Relaxed structures: R-3m PtCoO2(0001) on Pnma Ca2Sn(100)

14 cells of PtCoO2(0001) on 2 of Ca2Sn(100), with [10-10] along [010]; the film is strained by +3.4% and −3.3% in the plane and +0.2% along its normal. The learned potential PET-MAD placed the film on the substrate, for up to three pairs of terminations. DFT then relaxed up to 6 Å on each side of the interface, with the rest of the substrate held and the rest of the film rigid, and the same atoms of each slab alone.

The interface (48 Ca, 28 Co, 56 O, 28 Pt and 24 Sn atoms), relaxed in r2SCAN+rVV10:
184
Lattice="5.0405 0 0 0 19.0629 0 0 0 48" pbc="T T F"
Ca 1.26 7.791 7.019
Ca 1.26 17.323 7.019
Ca 1.258 3.996 7.503
Ca 1.258 13.528 7.503
Sn 3.782 5.948 8.151
Sn 3.782 15.479 8.151
Sn 1.26 1.107 8.567
Sn 1.26 10.639 8.567
Ca 3.781 9.007 9.258
Ca 3.781 18.539 9.258
Ca 3.786 3.029 10.144
Ca 3.786 12.561 10.144
Ca 1.264 6.538 10.607
Ca 1.264 16.069 10.607
Ca 1.26 0.686 11.705
Ca 1.26 10.218 11.705
Sn 1.26 3.724 12.416
Sn 3.78 8.49 12.409
Sn 1.26 13.256 12.416
Sn 3.78 18.021 12.409
Ca 3.78 5.442 13.147
Ca 3.78 14.974 13.147
Ca 3.78 1.751 14.21
Ca 3.78 11.282 14.21
Ca 1.26 7.78 14.568
Ca 1.26 17.312 14.568
Ca 1.26 4.089 15.631
Ca 1.26 13.621 15.631
Sn 1.26 1.042 16.369
Sn 3.78 5.807 16.363
Sn 1.26 10.573 16.369
Sn 3.78 15.339 16.363
Ca 3.78 8.855 17.101
Ca 3.78 18.386 17.101
Ca 3.78 3.015 18.164
Ca 3.78 12.546 18.164
Ca 1.26 6.517 18.522
Ca 1.26 16.048 18.522
Ca 1.26 0.676 19.585
Ca 1.26 10.208 19.585
Sn 1.26 3.724 20.323
Sn 3.78 8.49 20.316
Sn 1.26 13.256 20.323
Sn 3.78 18.021 20.316
Ca 3.78 5.442 21.055
Ca 3.78 14.974 21.055
Ca 3.78 1.751 22.118
Ca 3.78 11.282 22.118
Ca 1.26 7.78 22.475
Ca 1.26 17.312 22.475
Ca 1.26 4.089 23.538
Ca 1.26 13.621 23.538
Sn 1.26 1.042 24.277
Sn 3.78 5.807 24.27
Sn 1.26 10.573 24.277
Sn 3.78 15.339 24.27
Ca 3.769 8.995 25.535
Ca 3.787 18.538 25.535
Ca 3.732 2.911 25.845
Ca 3.839 12.443 25.847
Ca 1.203 5.66 26.335
Ca 1.313 15.138 26.348
Sn 1.201 1.842 27.323
Sn 1.336 11.41 27.303
Sn 3.857 16.234 27.533
Sn 3.693 6.699 27.57
Ca 4.002 10.026 29.342
Ca 3.587 0.429 29.403
Ca 4.05 4.059 29.398
Ca 1.402 16.777 29.418
Ca 1.084 7.123 29.526
Ca 3.498 13.724 29.48
O 0.059 0.235 31.023
O 2.606 1.628 31.015
O 0.048 2.975 31.048
O 0.059 5.673 30.989
O 0.029 8.457 30.987
O 2.563 9.769 31.041
O 5.037 11.138 31.036
O 2.554 12.484 31.031
O 0.022 13.868 31.039
O 2.532 15.237 30.98
O 2.575 17.966 30.976
O 2.593 4.344 31.051
O 2.594 7.063 31.068
O 0.029 16.587 31.079
Co 1.705 0.262 32.015
Co 4.236 1.615 32.04
Co 1.716 2.974 32.015
Co 1.719 5.689 32.042
Co 4.218 7.059 32.026
Co 1.704 8.429 32.045
Co 1.675 11.137 32.011
Co 4.198 12.497 32.043
Co 1.67 13.86 32.019
Co 4.202 15.231 32.036
Co 4.222 17.953 32.038
Co 4.236 4.334 32.075
Co 4.203 9.784 32.068
Co 1.687 16.592 32.073
O 3.349 0.254 32.99
O 0.85 1.613 32.99
O 3.362 2.973 33.004
O 0.854 4.326 33.002
O 3.364 5.707 33.008
O 0.828 7.056 32.988
O 3.347 8.406 33.008
O 0.822 9.786 33
O 3.322 11.138 33.003
O 0.817 12.501 32.99
O 3.321 13.87 32.99
O 0.813 15.226 33.001
O 3.342 16.596 33.002
O 0.83 17.965 33.001
Pt 3.357 0.25 34.991
Pt 0.848 1.61 34.99
Pt 3.366 2.972 34.996
Pt 0.851 4.331 34.996
Pt 3.364 5.7 34.999
Pt 0.835 7.057 34.991
Pt 3.354 8.414 34.999
Pt 0.836 9.783 34.995
Pt 3.347 11.141 34.996
Pt 0.831 12.504 34.99
Pt 3.344 13.867 34.99
Pt 0.829 15.227 34.995
Pt 3.354 16.59 34.996
Pt 0.836 17.954 34.996
O 3.366 0.25 36.986
O 0.846 1.612 36.986
O 3.366 2.973 36.986
O 0.846 4.335 36.986
O 3.366 5.696 36.986
O 0.846 7.058 36.986
O 3.366 8.42 36.986
O 0.846 9.781 36.986
O 3.366 11.143 36.986
O 0.846 12.505 36.986
O 3.366 13.866 36.986
O 0.846 15.228 36.986
O 3.366 16.59 36.986
O 0.846 17.951 36.986
Co 5.016 0.249 37.95
Co 2.495 1.611 37.95
Co 5.016 2.973 37.95
Co 2.495 4.334 37.95
Co 5.016 5.696 37.95
Co 2.495 7.058 37.95
Co 5.016 8.419 37.95
Co 2.495 9.781 37.95
Co 5.016 11.142 37.95
Co 2.495 12.504 37.95
Co 5.016 13.866 37.95
Co 2.495 15.227 37.95
Co 5.016 16.589 37.95
Co 2.495 17.951 37.95
O 1.627 0.248 38.888
O 4.147 1.61 38.888
O 1.627 2.972 38.888
O 4.147 4.333 38.888
O 1.627 5.695 38.888
O 4.147 7.057 38.888
O 1.627 8.418 38.888
O 4.147 9.78 38.888
O 1.627 11.142 38.888
O 4.147 12.503 38.888
O 1.627 13.865 38.888
O 4.147 15.226 38.888
O 1.627 16.588 38.888
O 4.147 17.95 38.888
Pt 1.64 0.269 40.99
Pt 4.161 1.631 40.99
Pt 1.64 2.993 40.99
Pt 4.161 4.354 40.99
Pt 1.64 5.716 40.99
Pt 4.161 7.078 40.99
Pt 1.64 8.439 40.99
Pt 4.161 9.801 40.99
Pt 1.64 11.163 40.99
Pt 4.161 12.524 40.99
Pt 1.64 13.886 40.99
Pt 4.161 15.247 40.99
Pt 1.64 16.609 40.99
Pt 4.161 17.971 40.99

The strained slab of R-3m PtCoO2(0001) alone (28 Co, 56 O and 28 Pt atoms), relaxed in r2SCAN+rVV10:
112
Lattice="5.0405 0 0 0 19.0629 0 0 0 23.04" pbc="T T F"
O 0.038 0.247 6.569
O 2.558 1.608 6.568
O 0.038 2.97 6.568
O 2.558 4.332 6.569
O 0.038 5.693 6.569
O 2.558 7.055 6.568
O 0.038 8.416 6.569
O 2.558 9.778 6.569
O 0.038 11.14 6.568
O 2.558 12.501 6.569
O 0.038 13.863 6.568
O 2.558 15.225 6.568
O 0.038 16.586 6.569
O 2.558 17.948 6.568
Co 1.699 0.247 7.454
Co 4.219 1.608 7.454
Co 1.699 2.97 7.454
Co 4.22 4.331 7.454
Co 1.699 5.693 7.454
Co 4.219 7.055 7.454
Co 1.699 8.416 7.454
Co 4.22 9.778 7.454
Co 1.699 11.14 7.454
Co 4.22 12.501 7.454
Co 1.699 13.863 7.454
Co 4.219 15.225 7.454
Co 1.699 16.586 7.454
Co 4.219 17.948 7.454
O 3.344 0.246 8.46
O 0.824 1.608 8.459
O 3.344 2.97 8.46
O 0.824 4.332 8.46
O 3.344 5.693 8.459
O 0.824 7.055 8.46
O 3.344 8.416 8.46
O 0.824 9.778 8.46
O 3.344 11.14 8.459
O 0.824 12.501 8.46
O 3.344 13.862 8.459
O 0.824 15.225 8.46
O 3.344 16.586 8.46
O 0.824 17.948 8.46
Pt 3.352 0.249 10.44
Pt 0.832 1.611 10.44
Pt 3.352 2.972 10.44
Pt 0.832 4.334 10.44
Pt 3.352 5.695 10.44
Pt 0.832 7.057 10.44
Pt 3.352 8.419 10.44
Pt 0.832 9.78 10.44
Pt 3.352 11.142 10.44
Pt 0.832 12.504 10.44
Pt 3.352 13.865 10.44
Pt 0.832 15.227 10.44
Pt 3.352 16.588 10.44
Pt 0.832 17.95 10.44
O 3.357 0.249 12.444
O 0.837 1.611 12.444
O 3.357 2.972 12.444
O 0.837 4.334 12.444
O 3.357 5.696 12.444
O 0.837 7.057 12.444
O 3.357 8.419 12.444
O 0.837 9.78 12.444
O 3.357 11.142 12.444
O 0.837 12.504 12.444
O 3.357 13.865 12.444
O 0.837 15.227 12.444
O 3.357 16.589 12.444
O 0.837 17.95 12.444
Co 5.006 0.248 13.408
Co 2.486 1.61 13.408
Co 5.006 2.972 13.408
Co 2.486 4.333 13.408
Co 5.006 5.695 13.408
Co 2.486 7.057 13.408
Co 5.006 8.418 13.408
Co 2.486 9.78 13.408
Co 5.006 11.142 13.408
Co 2.486 12.503 13.408
Co 5.006 13.865 13.408
Co 2.486 15.226 13.408
Co 5.006 16.588 13.408
Co 2.486 17.95 13.408
O 1.617 0.248 14.346
O 4.138 1.609 14.346
O 1.617 2.971 14.346
O 4.138 4.332 14.346
O 1.617 5.694 14.346
O 4.138 7.056 14.346
O 1.617 8.417 14.346
O 4.138 9.779 14.346
O 1.617 11.141 14.346
O 4.138 12.502 14.346
O 1.617 13.864 14.346
O 4.138 15.226 14.346
O 1.617 16.587 14.346
O 4.138 17.949 14.346
Pt 1.631 0.269 16.448
Pt 4.151 1.63 16.448
Pt 1.631 2.992 16.448
Pt 4.151 4.354 16.448
Pt 1.631 5.715 16.448
Pt 4.151 7.077 16.448
Pt 1.631 8.438 16.448
Pt 4.151 9.8 16.448
Pt 1.631 11.162 16.448
Pt 4.151 12.523 16.448
Pt 1.631 13.885 16.448
Pt 4.151 15.246 16.448
Pt 1.631 16.608 16.448
Pt 4.151 17.97 16.448

The interface (48 Ca, 28 Co, 56 O, 28 Pt and 24 Sn atoms), relaxed in r2SCAN+rVV10:
184
Lattice="5.0405 0 0 0 19.0629 0 0 0 48" pbc="T T F"
Ca 1.26 7.791 7.342
Ca 1.26 17.323 7.342
Ca 1.258 3.996 7.826
Ca 1.258 13.528 7.826
Sn 3.782 5.948 8.475
Sn 3.782 15.479 8.475
Sn 1.26 1.107 8.89
Sn 1.26 10.639 8.89
Ca 3.781 9.007 9.581
Ca 3.781 18.539 9.581
Ca 3.786 3.029 10.467
Ca 3.786 12.561 10.467
Ca 1.264 6.538 10.93
Ca 1.264 16.069 10.93
Ca 1.26 0.686 12.028
Ca 1.26 10.218 12.028
Sn 1.26 3.724 12.739
Sn 3.78 8.49 12.732
Sn 1.26 13.256 12.739
Sn 3.78 18.021 12.732
Ca 3.78 5.442 13.47
Ca 3.78 14.974 13.47
Ca 3.78 1.751 14.534
Ca 3.78 11.282 14.534
Ca 1.26 7.78 14.891
Ca 1.26 17.312 14.891
Ca 1.26 4.089 15.954
Ca 1.26 13.621 15.954
Sn 1.26 1.042 16.693
Sn 3.78 5.807 16.686
Sn 1.26 10.573 16.693
Sn 3.78 15.339 16.686
Ca 3.78 8.855 17.424
Ca 3.78 18.386 17.424
Ca 3.78 3.015 18.487
Ca 3.78 12.546 18.487
Ca 1.26 6.517 18.845
Ca 1.26 16.048 18.845
Ca 1.26 0.676 19.908
Ca 1.26 10.208 19.908
Sn 1.26 3.724 20.646
Sn 3.78 8.49 20.639
Sn 1.26 13.256 20.646
Sn 3.78 18.021 20.639
Ca 3.78 5.442 21.378
Ca 3.78 14.974 21.378
Ca 3.78 1.751 22.441
Ca 3.78 11.282 22.441
Ca 1.26 7.78 22.798
Ca 1.26 17.312 22.798
Ca 1.26 4.089 23.861
Ca 1.26 13.621 23.861
Sn 1.26 1.042 24.6
Sn 3.78 5.807 24.593
Sn 1.26 10.573 24.6
Sn 3.78 15.339 24.593
Ca 3.752 8.857 25.459
Ca 3.812 18.386 25.46
Ca 3.791 2.869 25.928
Ca 3.766 12.404 25.936
Ca 1.215 6.464 26.762
Ca 1.314 15.991 26.761
Ca 1.342 0.255 28.286
Ca 1.19 9.791 28.284
Sn 1.205 3.644 28.609
Sn 3.632 8.194 28.608
Sn 1.331 13.167 28.588
Sn 3.941 17.722 28.602
Ca 3.707 5.281 28.66
Ca 3.867 14.809 28.663
Ca 3.767 1.87 28.877
Ca 3.809 11.404 28.877
Pt 0.31 5.301 30.82
Pt 2.615 6.756 30.764
Pt 0.059 7.991 30.777
Pt 2.689 9.436 30.794
Pt 4.908 13.432 30.847
Pt 2.224 14.836 30.817
Pt 4.962 16.288 30.762
Pt 2.477 17.524 30.777
Pt 4.884 18.966 30.788
Pt 2.325 1.125 30.855
Pt 0.169 2.664 30.918
Pt 2.67 3.901 30.855
Pt 0.209 10.655 30.856
Pt 2.362 12.198 30.916
O 2.558 6.681 32.94
O 0.056 8.048 32.935
O 5.035 16.207 32.94
O 2.488 17.575 32.936
O 2.544 1.238 33.032
O 0.022 2.586 33.001
O 2.586 3.961 32.982
O 0.046 5.335 32.951
O 2.549 9.429 32.964
O 0.022 10.778 33.033
O 2.539 12.119 32.998
O 5.005 13.492 32.979
O 2.509 14.87 32.95
O 0.005 18.959 32.961
Co 4.21 3.972 33.934
Co 1.699 5.334 33.917
Co 4.212 6.689 33.903
Co 1.685 8.047 33.907
Co 4.205 9.407 33.931
Co 1.649 13.502 33.925
Co 4.164 14.863 33.916
Co 1.642 16.222 33.911
Co 4.168 17.577 33.901
Co 1.656 18.94 33.931
Co 4.19 1.236 33.952
Co 1.692 2.6 33.952
Co 1.672 10.764 33.953
Co 4.184 12.131 33.955
O 0.808 1.241 34.911
O 3.337 2.613 34.912
O 0.817 3.979 34.9
O 3.34 5.338 34.894
O 0.815 6.689 34.888
O 3.329 8.036 34.889
O 0.809 9.393 34.904
O 3.33 10.757 34.912
O 0.799 12.14 34.91
O 3.295 13.508 34.9
O 0.776 14.859 34.893
O 3.299 16.226 34.888
O 0.769 17.575 34.889
O 3.311 18.927 34.901
Pt 0.806 1.242 36.902
Pt 3.326 2.603 36.902
Pt 0.806 3.965 36.902
Pt 3.326 5.327 36.902
Pt 0.806 6.688 36.902
Pt 3.326 8.05 36.902
Pt 0.806 9.412 36.902
Pt 3.326 10.773 36.902
Pt 0.806 12.135 36.902
Pt 3.326 13.496 36.902
Pt 0.806 14.858 36.902
Pt 3.326 16.22 36.902
Pt 0.806 17.581 36.902
Pt 3.326 18.943 36.902
O 0.813 1.244 38.873
O 3.333 2.605 38.873
O 0.813 3.967 38.873
O 3.333 5.329 38.873
O 0.813 6.69 38.873
O 3.333 8.052 38.873
O 0.813 9.413 38.873
O 3.333 10.775 38.873
O 0.813 12.137 38.873
O 3.333 13.498 38.873
O 0.813 14.86 38.873
O 3.333 16.221 38.873
O 0.813 17.583 38.873
O 3.333 18.945 38.873
Co 2.459 1.244 39.873
Co 4.979 2.605 39.873
Co 2.459 3.967 39.873
Co 4.979 5.329 39.873
Co 2.459 6.69 39.873
Co 4.979 8.052 39.873
Co 2.459 9.413 39.873
Co 4.979 10.775 39.873
Co 2.459 12.137 39.873
Co 4.979 13.498 39.873
Co 2.459 14.86 39.873
Co 4.979 16.222 39.873
Co 2.459 17.583 39.873
Co 4.979 18.945 39.873
O 4.123 1.244 40.747
O 1.603 2.606 40.747
O 4.123 3.968 40.747
O 1.603 5.329 40.747
O 4.123 6.691 40.747
O 1.603 8.053 40.747
O 4.123 9.414 40.747
O 1.603 10.776 40.747
O 4.123 12.137 40.747
O 1.603 13.499 40.747
O 4.123 14.861 40.747
O 1.603 16.222 40.747
O 4.123 17.584 40.747
O 1.603 18.946 40.747

The strained slab of R-3m PtCoO2(0001) alone (28 Co, 56 O and 28 Pt atoms), relaxed in r2SCAN+rVV10:
112
Lattice="5.0405 0 0 0 19.0629 0 0 0 23.04" pbc="T T F"
Pt 2.502 1.263 6.616
Pt 5.022 2.625 6.617
Pt 2.502 3.986 6.616
Pt 5.022 5.348 6.617
Pt 2.502 6.71 6.616
Pt 5.022 8.071 6.617
Pt 2.502 9.433 6.616
Pt 5.022 10.794 6.617
Pt 2.502 12.156 6.616
Pt 5.022 13.518 6.617
Pt 2.502 14.879 6.616
Pt 5.022 16.241 6.617
Pt 2.502 17.603 6.616
Pt 5.022 18.964 6.617
O 2.537 1.262 8.658
O 0.017 2.623 8.658
O 2.537 3.985 8.658
O 0.017 5.347 8.658
O 2.537 6.708 8.658
O 0.017 8.07 8.658
O 2.537 9.431 8.658
O 0.017 10.793 8.658
O 2.537 12.155 8.658
O 0.017 13.516 8.658
O 2.537 14.878 8.658
O 0.017 16.24 8.658
O 2.537 17.601 8.658
O 0.017 18.963 8.658
Co 4.188 1.262 9.623
Co 1.668 2.623 9.624
Co 4.188 3.985 9.623
Co 1.668 5.347 9.624
Co 4.188 6.708 9.623
Co 1.668 8.07 9.624
Co 4.188 9.431 9.623
Co 1.668 10.793 9.624
Co 4.188 12.155 9.623
Co 1.668 13.516 9.624
Co 4.188 14.878 9.623
Co 1.668 16.24 9.624
Co 4.188 17.601 9.623
Co 1.668 18.963 9.624
O 0.798 1.262 10.597
O 3.319 2.623 10.597
O 0.798 3.985 10.597
O 3.319 5.347 10.597
O 0.798 6.708 10.597
O 3.319 8.07 10.597
O 0.798 9.431 10.597
O 3.319 10.793 10.597
O 0.798 12.155 10.597
O 3.319 13.516 10.597
O 0.798 14.878 10.597
O 3.319 16.239 10.597
O 0.798 17.601 10.597
O 3.319 18.963 10.597
Pt 0.805 1.262 12.602
Pt 3.325 2.624 12.602
Pt 0.805 3.986 12.602
Pt 3.325 5.347 12.602
Pt 0.805 6.709 12.602
Pt 3.325 8.07 12.602
Pt 0.805 9.432 12.602
Pt 3.325 10.794 12.602
Pt 0.805 12.155 12.602
Pt 3.325 13.517 12.602
Pt 0.805 14.879 12.602
Pt 3.325 16.24 12.602
Pt 0.805 17.602 12.602
Pt 3.325 18.963 12.602
O 0.812 1.264 14.573
O 3.332 2.626 14.573
O 0.812 3.987 14.573
O 3.332 5.349 14.573
O 0.812 6.71 14.573
O 3.332 8.072 14.573
O 0.812 9.434 14.573
O 3.332 10.795 14.573
O 0.812 12.157 14.573
O 3.332 13.519 14.573
O 0.812 14.88 14.573
O 3.332 16.242 14.573
O 0.812 17.604 14.573
O 3.332 18.965 14.573
Co 2.458 1.264 15.573
Co 4.978 2.626 15.573
Co 2.458 3.987 15.573
Co 4.978 5.349 15.573
Co 2.458 6.711 15.573
Co 4.978 8.072 15.573
Co 2.458 9.434 15.573
Co 4.978 10.795 15.573
Co 2.458 12.157 15.573
Co 4.978 13.519 15.573
Co 2.458 14.88 15.573
Co 4.978 16.242 15.573
Co 2.458 17.604 15.573
Co 4.978 18.965 15.573
O 4.122 1.265 16.447
O 1.602 2.627 16.447
O 4.122 3.988 16.447
O 1.602 5.35 16.447
O 4.122 6.711 16.447
O 1.602 8.073 16.447
O 4.122 9.435 16.447
O 1.602 10.796 16.447
O 4.122 12.158 16.447
O 1.602 13.52 16.447
O 4.122 14.881 16.447
O 1.602 16.243 16.447
O 4.122 17.605 16.447
O 1.602 18.966 16.447
